Relaxed point defects in Bi3O4I (Pna21)

Each is one defect in a periodic cell, named by the atoms that it adds and removes. Nearby atoms may have rearranged, and its site needn't be the most stable one. Unless it was free, the lattice is the bulk crystal's, which may come from another functional.

O in place of one Bi atom (Bi47I16O65, charge +3), loosely relaxed in r2SCAN+rVV10:
128
Lattice="0 8.4709 0 0 0 16.5011 19.4307 0 0" pbc="T T T"
Bi 10.451 1.169 0.03
Bi 10.387 5.359 0.043
O 18.056 0.898 0.447
O 18.031 5.138 0.431
O 8.409 1.138 0.53
O 8.365 5.363 0.641
O 0.339 3.022 0.655
O 0.299 7.262 0.748
O 9.984 3.248 0.824
O 10.013 7.492 0.768
Bi 7.632 7.633 0.893
Bi 17.263 2.799 1.042
Bi 17.207 7.035 1.031
Bi 7.572 3.354 1.052
O 1.378 0.967 1.979
O 11.133 1.152 2.112
O 1.206 5.076 2.115
O 11.105 5.367 2.111
O 6.188 0.632 2.237
Bi 3.995 0.871 2.218
O 15.929 5.611 2.316
Bi 13.718 1.256 2.407
O 15.977 1.429 2.353
O 6.021 4.611 2.352
Bi 3.886 5.084 2.364
Bi 13.705 5.447 2.396
Bi 0.933 2.969 2.72
O 3.009 3.068 2.894
Bi 0.782 7.266 2.914
Bi 10.625 7.496 2.928
O 8.364 7.563 2.948
O 18.283 2.873 2.997
Bi 10.507 3.271 2.994
O 18.066 7.124 3.004
O 8.273 3.253 3.089
O 3.504 7.437 3.245
O 13.182 3.309 3.279
O 13.172 7.554 3.263
Bi 7.196 0.517 4.111
Bi 6.728 4.859 4.342
Bi 16.705 5.631 4.325
Bi 16.67 1.332 4.386
O 4.595 1.112 4.497
O 4.497 5.14 4.479
O 14.332 1.21 4.574
O 14.316 5.454 4.56
O 6.199 7.17 4.694
O 15.953 3.35 4.791
O 15.91 7.595 4.813
O 4.65 2.422 5.031
O 5.966 2.738 5.245
Bi 13.921 3.36 5.341
Bi 4.148 7.109 5.287
Bi 13.869 7.574 5.335
I 0.96 1.321 5.376
I 0.965 5.399 5.579
I 10.597 1.07 5.686
I 10.516 5.341 5.678
I 5.836 5.206 7.802
I 5.888 0.805 7.852
I 15.507 1.251 7.884
I 15.492 5.494 7.884
Bi 18.72 3.397 8.168
Bi 18.739 7.622 8.16
Bi 9.078 3.043 8.292
Bi 9.047 7.272 8.272
O 1.377 7.626 8.551
O 1.339 3.402 8.653
O 11.101 3.054 8.791
O 11.066 7.28 8.831
O 19.17 1.258 8.895
O 19.162 5.5 8.906
O 9.453 0.932 9.068
Bi 2.155 1.464 9.122
O 9.442 5.183 9.068
Bi 2.146 5.661 9.079
Bi 11.887 0.742 9.338
Bi 11.896 4.989 9.338
O 18.088 3.369 10.245
O 18.113 7.598 10.24
O 8.207 7.304 10.338
O 3.553 2.844 10.41
O 8.379 3.062 10.38
O 3.601 7.09 10.387
Bi 5.731 3.022 10.495
Bi 5.773 7.283 10.506
O 13.245 3.55 10.603
O 13.242 7.774 10.604
Bi 15.441 3.412 10.663
Bi 15.436 7.645 10.663
Bi 18.607 1.281 11.072
O 1.379 1.402 11.127
Bi 18.617 5.518 11.078
O 1.396 5.666 11.096
Bi 8.881 0.937 11.216
Bi 8.879 5.134 11.217
O 11.068 0.79 11.321
O 6.208 0.901 11.339
O 11.066 5.019 11.319
O 6.21 5.222 11.313
O 15.972 1.268 11.495
O 15.998 5.506 11.503
Bi 2.711 2.837 12.394
Bi 2.736 7.078 12.367
O 5.19 3.055 12.642
Bi 12.457 3.585 12.599
Bi 12.459 7.817 12.605
O 5.181 7.292 12.651
O 14.89 3.394 12.823
O 14.889 7.626 12.823
O 3.513 0.925 12.971
O 3.513 5.16 12.977
O 13.261 1.29 13.1
O 13.264 5.527 13.093
Bi 5.55 0.923 13.441
Bi 5.556 5.153 13.424
Bi 15.303 1.288 13.575
Bi 15.305 5.523 13.578
I 18.619 3.254 13.864
I 18.628 7.472 13.867
I 8.781 3.126 13.956
I 8.768 7.355 13.987
I 4.023 3.118 16.035
I 13.724 3.307 16.202
I 3.951 7.36 16.157
I 13.653 7.547 16.199
Bi 0.636 0.855 16.371
Bi 0.618 5.154 16.419

O in place of one Bi atom (Bi47I16O65, charge -1), loosely relaxed in r2SCAN+rVV10:
128
Lattice="0 8.4709 0 0 0 16.5011 19.4307 0 0" pbc="T T T"
Bi 0.702 0.982 0.017
Bi 0.705 5.208 0.037
Bi 10.359 5.355 0.002
O 8.371 1.122 0.413
O 18.096 0.976 0.5
O 18.096 5.206 0.512
O 8.345 5.361 0.591
O 10.005 7.483 0.729
O 0.326 3.112 0.809
O 9.992 3.232 0.769
O 0.284 7.352 0.785
Bi 17.305 7.148 1.024
Bi 7.563 7.685 0.96
Bi 17.309 2.908 1.05
Bi 7.545 3.378 1.063
O 1.42 0.99 2.077
O 11.071 1.128 2.063
O 1.377 5.27 2.114
O 11.081 5.357 2.056
O 6.259 0.743 2.238
Bi 3.992 1.029 2.264
O 15.915 1.402 2.273
O 6.122 4.675 2.321
Bi 3.948 5.08 2.342
O 15.927 5.646 2.274
Bi 13.734 1.238 2.377
Bi 13.737 5.458 2.369
O 3.276 3.089 2.776
Bi 10.528 3.256 2.93
Bi 10.6 7.493 2.885
O 8.391 7.647 2.946
O 18.085 2.868 3.021
Bi 0.976 3.083 2.98
O 18.08 7.159 3.019
Bi 0.874 7.344 2.965
O 8.333 3.242 3.057
O 13.222 3.318 3.214
O 13.211 7.545 3.209
O 3.434 7.513 3.289
Bi 7.162 0.632 4.17
Bi 16.778 1.453 4.248
Bi 16.754 5.676 4.257
Bi 6.722 4.855 4.366
O 4.651 1.105 4.475
O 14.276 1.21 4.525
O 4.535 5.211 4.462
O 14.295 5.445 4.52
O 6.208 7.246 4.689
O 15.94 3.357 4.807
O 15.939 7.585 4.808
O 6.109 2.785 4.993
O 4.738 2.382 5.169
Bi 13.903 3.343 5.287
Bi 4.173 7.21 5.275
Bi 13.903 7.581 5.286
I 0.843 1.084 5.706
I 10.641 1.069 5.666
I 0.895 5.349 5.701
I 10.578 5.317 5.658
I 5.806 5.137 7.825
I 5.892 0.849 7.886
I 15.465 1.229 7.875
I 15.469 5.465 7.873
Bi 9.028 3.011 8.223
Bi 18.712 3.36 8.223
Bi 9.027 7.25 8.229
Bi 18.719 7.597 8.216
O 11.071 3.022 8.714
O 1.309 3.364 8.749
O 11.07 7.253 8.735
O 1.323 7.596 8.723
O 9.455 0.914 9.002
O 19.113 1.226 8.985
O 9.438 5.146 9
O 19.115 5.462 8.988
Bi 2.143 1.431 9.186
Bi 2.133 5.656 9.199
Bi 11.857 0.724 9.256
Bi 11.854 4.962 9.25
O 8.349 3.036 10.302
O 18.032 3.334 10.308
O 8.353 7.274 10.306
O 18.038 7.573 10.308
O 3.514 2.841 10.465
Bi 5.715 2.977 10.543
O 13.213 3.496 10.534
O 3.514 7.082 10.469
Bi 5.715 7.226 10.545
O 13.215 7.735 10.54
Bi 15.415 3.376 10.621
Bi 15.416 7.614 10.623
Bi 18.58 1.25 11.144
Bi 18.573 5.49 11.146
O 11.057 0.773 11.248
Bi 8.851 0.893 11.151
O 1.344 1.385 11.184
O 11.055 5.003 11.242
Bi 8.846 5.126 11.154
O 1.337 5.626 11.195
O 6.232 0.897 11.419
O 6.24 5.126 11.408
O 15.925 1.237 11.468
O 15.924 5.474 11.467
Bi 2.709 2.824 12.459
Bi 12.405 3.559 12.518
Bi 2.717 7.062 12.467
Bi 12.41 7.794 12.524
O 5.137 3.009 12.699
O 5.125 7.249 12.719
O 14.847 3.363 12.778
O 14.845 7.599 12.781
O 3.5 0.882 12.964
O 13.21 1.261 13.039
O 3.506 5.113 12.958
O 13.21 5.497 13.03
Bi 5.528 0.88 13.49
Bi 15.245 1.262 13.543
Bi 5.536 5.109 13.477
Bi 15.244 5.495 13.541
I 8.806 3.105 13.911
I 18.534 3.263 13.922
I 8.781 7.334 13.91
I 18.525 7.496 13.925
I 4.007 3.096 15.947
I 3.91 7.324 16.048
I 13.65 3.321 16.105
I 13.635 7.55 16.103
Bi 10.421 1.147 16.482

O in place of one Bi atom (Bi47I16O65, charge -3), relaxed in r2SCAN+rVV10:
128
Lattice="0 8.4709 0 0 0 16.5011 19.4307 0 0" pbc="T T T"
Bi 0.725 0.93 0.013
Bi 0.707 5.167 0.002
O 8.318 1.112 0.332
O 18.072 0.933 0.39
O 18.072 5.166 0.445
O 8.341 5.328 0.468
O 0.272 3.068 0.745
O 0.28 7.297 0.746
O 10.121 7.463 0.686
O 10.049 3.194 0.751
Bi 7.385 7.707 0.87
Bi 17.319 2.866 0.98
Bi 17.312 7.118 0.984
Bi 7.414 3.386 1.076
O 5.748 0.503 1.588
O 1.369 5.195 2.047
O 1.248 0.955 2.08
O 11.019 1.095 2.069
O 11.014 5.339 2.077
O 15.875 1.36 2.223
O 15.852 5.643 2.22
Bi 13.684 1.196 2.329
O 6.211 4.922 2.27
Bi 13.664 5.456 2.326
O 6.255 1.622 2.364
Bi 3.949 5.133 2.403
Bi 10.396 7.528 2.84
O 8.24 7.821 2.812
Bi 0.942 3.002 2.922
Bi 10.501 3.266 2.892
Bi 0.957 7.326 2.922
O 18.05 2.836 2.978
O 8.356 3.407 3.001
O 18.051 7.092 2.98
O 13.221 3.292 3.15
O 13.158 7.535 3.17
O 3.246 3.257 3.344
O 3.23 7.058 3.315
Bi 16.734 1.428 4.185
Bi 16.737 5.679 4.172
Bi 6.868 0.916 4.317
Bi 6.939 5.049 4.269
O 14.233 1.181 4.476
O 4.693 5.156 4.542
O 14.212 5.424 4.473
O 6.158 7.3 4.596
O 4.688 0.968 4.722
O 15.903 3.324 4.76
O 15.89 7.56 4.766
O 6.244 3.09 4.966
Bi 13.866 3.32 5.223
Bi 4.15 7.353 5.204
Bi 13.849 7.55 5.231
Bi 4.136 3.009 5.278
I 10.657 1.047 5.73
I 0.877 1.061 5.72
I 0.755 5.298 5.723
I 10.651 5.288 5.734
I 15.515 1.197 7.841
I 15.513 5.431 7.836
I 5.877 0.905 8.04
I 5.832 5.176 7.985
Bi 9.025 3.008 8.213
Bi 18.778 3.346 8.219
Bi 9.028 7.243 8.218
Bi 18.776 7.573 8.218
O 11.058 3.012 8.753
O 1.372 3.347 8.771
O 11.062 7.245 8.752
O 1.37 7.578 8.767
O 9.458 0.907 8.988
O 19.171 1.205 8.998
O 9.447 5.141 8.988
O 19.159 5.442 9.003
Bi 11.849 0.729 9.222
Bi 11.851 4.963 9.222
Bi 2.179 1.42 9.292
Bi 2.183 5.659 9.294
O 8.349 3.03 10.294
O 18.05 3.315 10.293
O 8.354 7.267 10.296
O 18.048 7.551 10.291
O 13.225 3.486 10.496
O 13.224 7.72 10.499
O 3.526 2.839 10.585
Bi 15.425 3.363 10.578
O 3.523 7.091 10.58
Bi 15.424 7.598 10.578
Bi 5.731 2.974 10.713
Bi 5.728 7.21 10.71
Bi 18.571 1.239 11.14
Bi 18.57 5.475 11.146
O 11.071 0.77 11.226
Bi 8.86 0.884 11.151
O 11.073 5.005 11.224
Bi 8.86 5.118 11.154
O 1.331 1.39 11.257
O 1.328 5.627 11.256
O 15.928 1.222 11.426
O 15.927 5.457 11.426
O 6.253 0.887 11.584
O 6.264 5.12 11.581
Bi 12.424 3.543 12.488
Bi 12.421 7.778 12.489
Bi 2.711 2.82 12.582
Bi 2.714 7.055 12.586
O 14.854 3.348 12.735
O 14.858 7.583 12.735
O 5.121 2.988 12.861
O 5.119 7.228 12.859
O 3.508 0.855 12.995
O 13.225 1.246 12.993
O 3.519 5.083 12.952
O 13.225 5.484 12.991
Bi 15.257 1.243 13.512
Bi 15.257 5.48 13.512
Bi 5.495 5.093 13.644
Bi 5.5 0.861 13.651
I 8.835 7.314 13.835
I 8.819 3.089 13.85
I 18.469 3.243 13.865
I 18.476 7.483 13.865
I 13.705 3.303 16.029
I 3.754 7.249 15.999
I 13.738 7.542 16.02
I 3.823 2.987 16.065
Bi 10.376 1.118 16.471
Bi 10.344 5.33 16.493

O in place of one Bi atom (Bi47I16O65, charge -5), loosely relaxed in r2SCAN+rVV10:
128
Lattice="0 8.4709 0 0 0 16.5011 19.4307 0 0" pbc="T T T"
Bi 0.734 5.205 0.004
Bi 10.383 1.024 0.051
Bi 10.281 5.29 0.077
O 8.33 0.78 0.234
O 17.998 1.01 0.206
O 18.036 5.232 0.151
O 8.287 5.448 0.592
O 0.233 7.389 0.629
O 0.157 3.083 0.66
O 10.53 7.384 0.749
Bi 17.267 2.982 0.925
O 9.885 3.114 0.858
Bi 17.337 7.102 0.954
Bi 7.421 3.461 1.23
Bi 7.187 7.872 1.368
O 1.633 1.046 1.68
O 1.418 5.174 1.985
O 11.071 1.083 2.127
O 11.011 5.215 2.141
O 15.893 5.4 2.096
O 15.979 1.395 2.24
Bi 13.785 1.192 2.305
O 6.559 1.262 2.321
O 6.168 4.892 2.345
Bi 13.729 5.394 2.257
Bi 3.776 5.181 2.47
Bi 0.793 2.805 2.833
O 18.222 6.657 2.803
Bi 0.833 7.664 2.816
O 17.912 3.432 2.935
Bi 10.618 7.444 2.906
Bi 10.51 3.206 2.976
O 8.495 7.628 2.984
O 18.869 0.936 3.067
O 13.254 3.276 3.085
O 8.368 3.498 3.143
O 13.31 7.506 3.071
O 3.222 7.159 3.315
O 3.155 3.347 3.479
Bi 16.907 5.314 4.005
Bi 16.978 1.298 4.13
Bi 6.914 5.158 4.311
Bi 6.852 1.065 4.391
O 14.1 1.171 4.438
O 14.227 5.379 4.381
O 6.105 7.406 4.359
O 16.059 7.561 4.476
O 4.665 5.246 4.624
O 4.691 1.097 4.749
O 15.941 3.273 4.797
O 6.217 3.182 4.971
Bi 14.083 7.513 5.118
Bi 13.919 3.287 5.176
Bi 4.151 7.447 5.16
Bi 4.107 3.128 5.354
I 0.77 5.371 5.707
I 10.637 0.965 5.841
I 10.645 5.233 5.831
I 1.199 1.125 5.923
I 15.558 1.186 7.834
I 15.596 5.431 7.826
I 5.933 5.181 8.013
I 5.932 0.894 8.062
Bi 18.869 3.365 8.152
Bi 18.869 7.579 8.154
Bi 9.075 2.984 8.252
Bi 9.08 7.224 8.252
O 11.101 2.989 8.801
O 1.438 3.371 8.795
O 11.103 7.222 8.815
O 1.434 7.582 8.809
O 19.237 5.455 8.949
O 9.502 0.884 9.036
O 19.257 1.222 8.954
O 9.5 5.119 9.033
Bi 11.907 0.711 9.232
Bi 11.901 4.944 9.236
Bi 2.235 1.417 9.256
Bi 2.255 5.651 9.271
O 18.1 3.329 10.217
O 18.101 7.56 10.219
O 8.414 3.004 10.346
O 8.413 7.245 10.342
O 13.29 3.467 10.492
Bi 15.503 7.597 10.539
O 13.294 7.712 10.486
O 3.596 2.859 10.577
Bi 15.495 3.358 10.552
O 3.599 7.068 10.576
Bi 5.802 2.971 10.726
Bi 5.806 7.197 10.725
Bi 18.624 1.25 11.083
Bi 18.623 5.48 11.085
O 11.147 0.766 11.245
Bi 8.932 0.864 11.198
O 1.389 1.395 11.235
O 11.14 4.992 11.246
Bi 8.929 5.103 11.202
O 1.396 5.614 11.227
O 16.006 1.222 11.395
O 16.012 5.453 11.395
O 6.335 0.88 11.593
O 6.328 5.109 11.592
Bi 12.516 3.526 12.498
Bi 12.516 7.764 12.489
Bi 2.757 2.805 12.556
Bi 2.767 7.041 12.567
O 14.934 3.344 12.712
O 14.948 7.58 12.7
O 5.181 2.981 12.857
O 13.321 5.478 12.946
O 5.178 7.219 12.858
O 3.571 0.848 12.969
O 13.321 1.24 12.955
O 3.566 5.077 12.964
Bi 15.351 1.234 13.493
Bi 15.349 5.482 13.49
Bi 5.556 0.854 13.658
I 18.522 3.29 13.734
Bi 5.54 5.08 13.669
I 18.488 7.497 13.73
I 8.928 7.258 13.849
I 8.81 3.053 13.9
I 13.637 3.288 15.92
I 13.912 7.546 15.909
I 3.966 3.026 16.032
I 3.83 7.284 15.972
Bi 0.644 1.004 16.31

O in place of one Bi atom (Bi47I16O65, charge +2, atomic moments summing to 0.9 μB), loosely relaxed in r2SCAN+rVV10:
128
Lattice="0 8.4709 0 0 0 16.5011 19.4307 0 0" pbc="T T T"
Bi 10.437 1.178 0.02
Bi 10.385 5.361 0.022
O 18.02 5.136 0.437
O 18.046 0.899 0.463
O 8.41 1.143 0.568
O 8.367 5.367 0.624
O 0.32 3.02 0.654
O 0.283 7.261 0.741
O 9.979 3.256 0.812
O 9.998 7.493 0.76
Bi 7.632 7.623 0.887
Bi 17.203 7.037 1.032
Bi 17.261 2.801 1.055
Bi 7.565 3.368 1.053
O 1.366 0.966 1.97
O 11.137 1.149 2.097
O 1.202 5.077 2.097
O 11.112 5.377 2.091
O 6.182 0.641 2.236
Bi 3.981 0.848 2.202
O 6.048 4.712 2.332
O 15.924 5.612 2.319
Bi 13.712 1.252 2.407
O 15.975 1.424 2.358
Bi 3.889 5.097 2.37
Bi 13.699 5.442 2.396
Bi 0.937 2.973 2.715
O 3.016 3.075 2.909
Bi 0.778 7.262 2.907
Bi 10.621 7.491 2.922
O 18.291 2.881 3.007
Bi 10.507 3.275 2.985
O 18.059 7.122 3.006
O 8.335 7.509 2.956
O 8.285 3.265 3.077
O 13.187 3.307 3.278
O 3.492 7.427 3.263
O 13.148 7.55 3.266
Bi 7.206 0.534 4.096
Bi 6.757 4.998 4.32
Bi 16.694 5.628 4.328
Bi 16.656 1.319 4.393
O 4.616 1.126 4.488
O 4.524 5.16 4.484
O 14.328 1.206 4.578
O 14.31 5.454 4.561
O 6.174 7.213 4.679
O 15.944 3.35 4.781
O 15.893 7.593 4.802
O 4.692 2.451 4.954
O 5.978 2.783 5.097
Bi 13.914 3.358 5.344
Bi 4.133 7.104 5.324
Bi 13.852 7.569 5.339
I 0.943 1.291 5.365
I 0.991 5.342 5.57
I 10.625 1.079 5.664
I 10.554 5.346 5.651
I 5.826 5.188 7.749
I 5.915 0.858 7.803
I 15.511 1.242 7.867
I 15.484 5.478 7.868
Bi 18.747 3.381 8.173
Bi 18.752 7.607 8.165
Bi 9.079 3.052 8.285
Bi 9.07 7.29 8.289
O 1.385 7.612 8.547
O 1.357 3.389 8.658
O 11.12 3.065 8.75
O 11.113 7.293 8.77
O 19.171 1.244 8.899
O 19.157 5.487 8.915
O 9.493 0.955 9.059
Bi 2.191 1.467 9.147
O 9.472 5.185 9.057
Bi 2.178 5.681 9.14
Bi 11.893 0.76 9.32
Bi 11.894 5.002 9.318
O 18.094 3.354 10.244
O 18.121 7.592 10.242
O 3.55 2.846 10.432
O 8.384 3.071 10.359
O 3.549 7.09 10.428
O 8.381 7.31 10.364
Bi 5.749 3.006 10.526
Bi 5.753 7.256 10.532
O 13.244 3.537 10.594
O 13.251 7.773 10.597
Bi 15.431 3.401 10.661
Bi 15.433 7.636 10.663
Bi 18.618 1.265 11.067
O 1.375 1.396 11.135
Bi 18.614 5.501 11.078
O 1.367 5.649 11.133
Bi 8.889 0.927 11.208
Bi 8.882 5.156 11.207
O 11.086 0.794 11.311
O 11.08 5.024 11.307
O 6.238 0.932 11.396
O 6.239 5.158 11.384
O 15.951 1.259 11.493
O 15.952 5.494 11.494
Bi 2.725 2.847 12.42
Bi 2.731 7.084 12.409
Bi 12.438 3.583 12.583
Bi 12.445 7.819 12.589
O 5.145 3.043 12.677
O 5.143 7.282 12.7
O 14.882 3.382 12.82
O 14.88 7.618 12.822
O 3.497 0.915 12.999
O 3.5 5.152 12.997
O 13.246 1.281 13.121
O 13.244 5.513 13.116
Bi 5.548 5.137 13.448
Bi 5.542 0.916 13.458
Bi 15.293 1.28 13.571
Bi 15.289 5.513 13.571
I 18.596 3.24 13.879
I 18.577 7.469 13.891
I 8.776 3.134 13.986
I 8.776 7.368 13.987
I 3.997 3.102 16.062
I 13.725 3.302 16.206
I 3.926 7.33 16.165
I 13.646 7.539 16.199
Bi 0.623 0.855 16.366
Bi 0.608 5.15 16.411

O in place of one Bi atom (Bi47I16O65, charge -2, atomic moments summing to 0.9 μB), loosely relaxed in r2SCAN+rVV10:
128
Lattice="0 8.4709 0 0 0 16.5011 19.4307 0 0" pbc="T T T"
O 18.081 0.926 0.393
O 8.295 1.125 0.407
O 8.365 5.372 0.421
O 18.093 5.156 0.46
O 0.289 3.059 0.727
O 10.023 3.254 0.728
O 0.287 7.287 0.726
O 9.96 7.477 0.71
Bi 7.597 7.562 0.882
Bi 17.338 2.869 0.969
Bi 7.457 3.454 1.043
Bi 17.331 7.114 0.973
O 5.728 0.5 1.597
O 1.42 5.188 2.023
O 1.266 0.942 2.06
O 10.995 1.118 2.051
O 11.007 5.387 2.064
O 15.88 1.382 2.229
O 15.868 5.644 2.224
Bi 13.703 1.224 2.348
O 6.264 4.948 2.263
Bi 13.69 5.474 2.349
O 6.132 1.535 2.369
Bi 3.962 5.126 2.381
Bi 0.96 2.987 2.901
Bi 10.514 3.278 2.893
Bi 0.972 7.319 2.9
Bi 10.44 7.556 2.898
O 8.251 7.768 2.892
O 18.074 2.836 2.966
O 8.356 3.357 2.974
O 18.072 7.099 2.967
O 13.21 3.315 3.174
O 13.147 7.555 3.191
O 3.282 3.226 3.304
O 3.268 7.048 3.306
Bi 16.756 1.446 4.187
Bi 16.759 5.696 4.178
Bi 6.94 5.012 4.293
Bi 6.871 0.836 4.425
O 14.251 1.205 4.491
O 4.706 5.128 4.536
O 14.24 5.448 4.49
O 4.698 0.911 4.712
O 6.175 7.251 4.698
O 15.922 3.345 4.753
O 15.906 7.583 4.752
O 6.229 3.03 4.894
Bi 4.125 2.971 5.247
Bi 13.892 3.343 5.244
Bi 4.129 7.297 5.224
Bi 13.873 7.576 5.249
I 0.896 1.043 5.699
I 10.62 1.084 5.686
I 0.771 5.285 5.712
I 10.634 5.313 5.686
I 15.512 1.206 7.85
I 15.519 5.444 7.847
I 5.903 0.9 8.01
I 5.828 5.152 7.965
Bi 9.021 3.019 8.222
Bi 18.767 3.347 8.217
Bi 9.023 7.25 8.225
Bi 18.765 7.573 8.217
O 11.064 3.024 8.724
O 11.066 7.256 8.726
O 1.363 3.345 8.762
O 1.362 7.577 8.759
O 9.455 0.916 8.995
O 19.167 1.205 8.993
O 9.444 5.15 8.995
O 19.153 5.442 8.997
Bi 11.852 0.731 9.233
Bi 11.857 4.966 9.229
Bi 2.161 1.415 9.281
Bi 2.168 5.652 9.283
O 8.355 3.04 10.304
O 18.041 3.315 10.289
O 8.361 7.275 10.307
O 18.04 7.552 10.288
O 13.217 3.491 10.502
O 13.213 7.724 10.508
O 3.515 2.842 10.577
Bi 15.418 3.367 10.586
O 3.514 7.084 10.571
Bi 15.414 7.603 10.588
Bi 5.714 2.977 10.697
Bi 5.714 7.206 10.695
Bi 18.563 1.24 11.137
Bi 18.562 5.476 11.142
O 11.061 0.773 11.23
Bi 8.854 0.894 11.153
O 1.323 1.391 11.25
O 11.065 5.009 11.225
Bi 8.857 5.126 11.156
O 1.321 5.623 11.249
O 15.917 1.226 11.439
O 15.915 5.463 11.439
O 6.237 0.886 11.558
O 6.245 5.119 11.559
Bi 12.414 3.544 12.494
Bi 12.413 7.78 12.497
Bi 2.694 2.813 12.569
Bi 2.697 7.049 12.572
O 14.839 3.352 12.747
O 5.116 2.99 12.841
O 5.109 7.227 12.837
O 14.839 7.588 12.75
O 3.492 0.855 13.003
O 13.212 1.251 13
O 3.497 5.082 12.974
O 13.21 5.487 13.003
Bi 15.245 1.249 13.519
Bi 15.243 5.484 13.519
Bi 5.49 0.859 13.631
Bi 5.483 5.092 13.629
I 8.819 3.108 13.877
I 18.464 3.248 13.86
I 8.795 7.33 13.874
I 18.472 7.474 13.859
I 3.79 7.244 16.012
I 3.893 2.987 16.078
I 13.643 3.312 16.051
I 13.623 7.545 16.056
Bi 0.729 0.921 16.496
Bi 10.336 1.166 16.467
Bi 0.723 5.159 16.486
Bi 10.417 5.356 16.48

O in place of one Bi atom (Bi47I16O65, charge -4, atomic moments summing to 0.9 μB), loosely relaxed in r2SCAN+rVV10:
128
Lattice="0 8.4709 0 0 0 16.5011 19.4307 0 0" pbc="T T T"
Bi 10.373 1.038 0.014
Bi 0.777 5.216 -0.001
O 18.077 5.238 0.129
Bi 10.266 5.298 0.052
O 8.32 0.826 0.241
O 18.044 1.023 0.261
O 8.278 5.434 0.595
O 0.195 3.114 0.697
O 0.276 7.38 0.668
O 10.476 7.398 0.734
O 9.883 3.12 0.846
Bi 17.301 3.026 0.857
Bi 17.367 7.112 0.906
Bi 7.421 3.449 1.207
Bi 7.186 7.887 1.344
O 1.526 1.049 1.837
O 1.393 5.194 2.026
O 15.902 5.436 2.045
O 11.095 1.091 2.099
O 11.023 5.229 2.115
O 15.934 1.433 2.168
Bi 13.738 5.4 2.242
Bi 13.729 1.195 2.269
O 6.543 1.253 2.324
O 6.153 4.864 2.345
Bi 3.806 5.163 2.468
O 18.205 6.644 2.783
Bi 0.804 2.906 2.894
O 17.874 3.454 2.903
Bi 10.604 7.452 2.889
Bi 0.854 7.57 2.876
Bi 10.505 3.224 2.958
O 8.49 7.657 2.981
O 13.273 3.282 3.099
O 8.366 3.49 3.131
O 13.342 7.499 3.081
O 18.814 0.933 3.153
O 3.189 7.135 3.316
O 3.121 3.329 3.456
Bi 16.892 1.311 4.039
Bi 16.915 5.31 3.951
Bi 6.902 5.129 4.308
O 6.088 7.383 4.348
Bi 6.849 1.039 4.387
O 14.165 1.177 4.409
O 14.349 5.364 4.367
O 16.119 7.637 4.483
O 4.644 5.222 4.606
O 4.675 1.076 4.735
O 16.012 3.196 4.857
O 6.195 3.159 4.958
Bi 14.109 7.523 5.116
Bi 13.928 3.277 5.179
Bi 4.141 7.432 5.162
Bi 4.088 3.102 5.342
I 0.716 5.363 5.69
I 10.742 0.982 5.807
I 10.739 5.241 5.786
I 1.227 1.114 5.93
I 15.545 1.168 7.812
I 15.582 5.417 7.8
I 5.908 5.181 8.003
I 5.913 0.894 8.065
Bi 9.079 2.986 8.24
Bi 18.857 3.353 8.177
Bi 9.085 7.225 8.241
Bi 18.863 7.574 8.179
O 11.104 2.991 8.79
O 1.436 3.364 8.791
O 11.105 7.224 8.804
O 1.436 7.573 8.804
O 9.505 0.886 9.01
O 19.251 1.211 8.971
O 9.503 5.121 9.005
O 19.228 5.446 8.962
Bi 11.906 0.715 9.228
Bi 11.902 4.948 9.232
Bi 2.23 1.416 9.272
Bi 2.251 5.647 9.292
O 18.099 3.32 10.242
O 18.1 7.552 10.239
O 8.413 3.007 10.322
O 8.412 7.247 10.319
O 13.289 3.467 10.488
Bi 15.496 7.588 10.543
O 13.292 7.706 10.484
O 3.593 2.858 10.585
Bi 15.491 3.352 10.554
O 3.597 7.067 10.584
Bi 5.795 2.973 10.735
Bi 5.799 7.202 10.732
Bi 18.625 1.241 11.103
Bi 18.622 5.473 11.099
O 11.141 0.764 11.24
Bi 8.929 0.866 11.177
O 11.137 4.996 11.24
Bi 8.927 5.105 11.179
O 1.391 5.616 11.244
O 1.387 1.397 11.251
O 15.995 1.213 11.394
O 16.005 5.444 11.396
O 6.325 0.884 11.599
O 6.32 5.114 11.6
Bi 12.51 3.526 12.487
Bi 12.507 7.761 12.48
Bi 2.76 2.809 12.567
Bi 2.769 7.048 12.576
O 14.934 3.337 12.716
O 14.949 7.573 12.706
O 5.176 2.987 12.871
O 5.173 7.223 12.87
O 3.567 0.852 12.986
O 13.314 1.233 12.962
O 3.558 5.083 12.992
O 13.316 5.474 12.955
Bi 15.344 1.227 13.489
Bi 15.346 5.474 13.487
Bi 5.557 0.857 13.661
Bi 5.542 5.088 13.67
I 18.542 3.28 13.776
I 8.908 7.266 13.846
I 18.519 7.502 13.78
I 8.823 3.062 13.889
I 13.911 7.542 15.943
I 13.638 3.287 15.952
I 3.821 7.286 15.991
I 3.921 3.037 16.053
Bi 0.689 1.011 16.37
